Relaxed structures: Fd-3m La2Hf2O7(110) on Fm-3m PbSe(110)

1 cell of La2Hf2O7(110) on 3 of PbSe(110), with [1-10] along [1-1-2]; the film is strained by −0.9% and −0.9% in the plane and +0.8% along its normal. The learned potential PET-MAD placed the film on the substrate, for up to three pairs of terminations. DFT then relaxed up to 6 Å on each side of the interface, with the rest of the substrate held and the rest of the film rigid, and the same atoms of each slab alone.

The strained slab of Fd-3m La2Hf2O7(110) alone (20 Hf, 20 La and 70 O atoms), relaxed in r2SCAN+rVV10:
110
Lattice="4.3452 6.145 0 -8.6904 6.145 0 0 0 33.6" pbc="T T F"
O -6.374 8.267 7.059
O -4.427 11.027 7.057
La -6.367 5.729 7.257
Hf -4.492 9.008 7.409
O -4.107 6.941 7.622
O -2.417 9.331 7.622
O -4.734 4.569 8.792
La 1.074 2.74 9.047
La 3.27 5.847 9.042
O -1.266 2.117 9.137
O 1.176 4.998 9.13
O -7.397 6.451 9.107
O -1.523 6.907 9.125
Hf -3.324 5.986 9.226
Hf -1.255 8.913 9.225
O -5.036 9.391 9.226
O -2.378 4.789 10.629
O 0.188 8.419 10.629
O -4.236 6.866 10.719
O -2.389 9.477 10.719
Hf -2.127 2.725 10.895
La -0.007 5.835 10.871
La -6.66 5.93 11.198
Hf -4.408 8.947 11.163
O -0.22 3.284 11.424
O 2.325 6.885 11.423
O -6.35 8.425 11.434
O -4.564 10.951 11.433
O -2.866 3.248 12.942
O -1.062 6.58 12.921
Hf 1.03 2.808 12.979
O 1.458 4.798 13.008
O -5.438 5.065 12.975
La -3.221 5.767 12.973
Hf 3.191 5.865 12.979
O -8.012 6.886 12.98
O -3.641 8.405 12.969
La -1.015 8.886 12.973
O -0.21 3.267 14.543
O 2.347 6.882 14.54
O -6.35 8.419 14.541
O -4.563 10.952 14.541
Hf -2.192 2.771 14.883
La -6.54 5.844 14.882
La -0.022 5.844 14.883
Hf -4.367 8.917 14.882
O -2.39 4.806 15.225
O -4.171 6.881 15.222
O 0.169 8.424 15.225
O -2.383 9.412 15.223
O -1.498 2.276 16.794
La 1.065 2.771 16.795
O -5.076 4.81 16.798
O 1.054 5.083 16.795
Hf -3.281 5.845 16.794
La 3.237 5.842 16.795
O -7.616 6.604 16.795
O -1.486 6.879 16.793
Hf -1.108 8.917 16.795
O -5.061 9.408 16.795
O -2.391 4.807 18.366
O -4.171 6.882 18.365
O 0.167 8.419 18.366
O -2.383 9.412 18.367
Hf -2.195 2.772 18.706
La -6.54 5.844 18.707
La -0.023 5.844 18.706
Hf -4.365 8.916 18.707
O -0.211 3.267 19.048
O 2.347 6.881 19.047
O -6.349 8.424 19.05
O -4.563 10.952 19.049
Hf 1.064 2.772 20.619
O -2.888 3.263 20.62
O 1.442 4.81 20.622
O -5.464 5.083 20.62
La -3.281 5.842 20.619
Hf 3.236 5.845 20.619
O -1.098 6.604 20.619
O -8.004 6.879 20.617
O -3.671 8.421 20.619
La -1.108 8.916 20.619
O -0.212 3.262 22.154
O 2.348 6.886 22.152
O -6.343 8.398 22.16
O -4.536 10.952 22.158
La -6.667 5.929 22.427
Hf -4.415 8.951 22.459
Hf -2.145 2.737 22.641
La 0.003 5.83 22.663
O -2.375 4.796 22.948
O -4.218 6.875 22.859
O 0.183 8.418 22.945
O -2.391 9.458 22.859
O -1.285 2.131 24.434
O 1.166 5.006 24.42
Hf -3.318 5.989 24.364
Hf -1.255 8.908 24.366
O -5.059 9.41 24.36
La 1.028 2.76 24.548
O -7.402 6.452 24.493
O -1.516 6.905 24.463
La 3.236 5.887 24.561
O -4.756 4.586 24.773
O -4.117 6.953 25.957
O -2.432 9.337 25.957
Hf -4.508 9.021 26.179
La -6.38 5.746 26.332
O -6.393 8.284 26.529
O -4.452 11.039 26.537
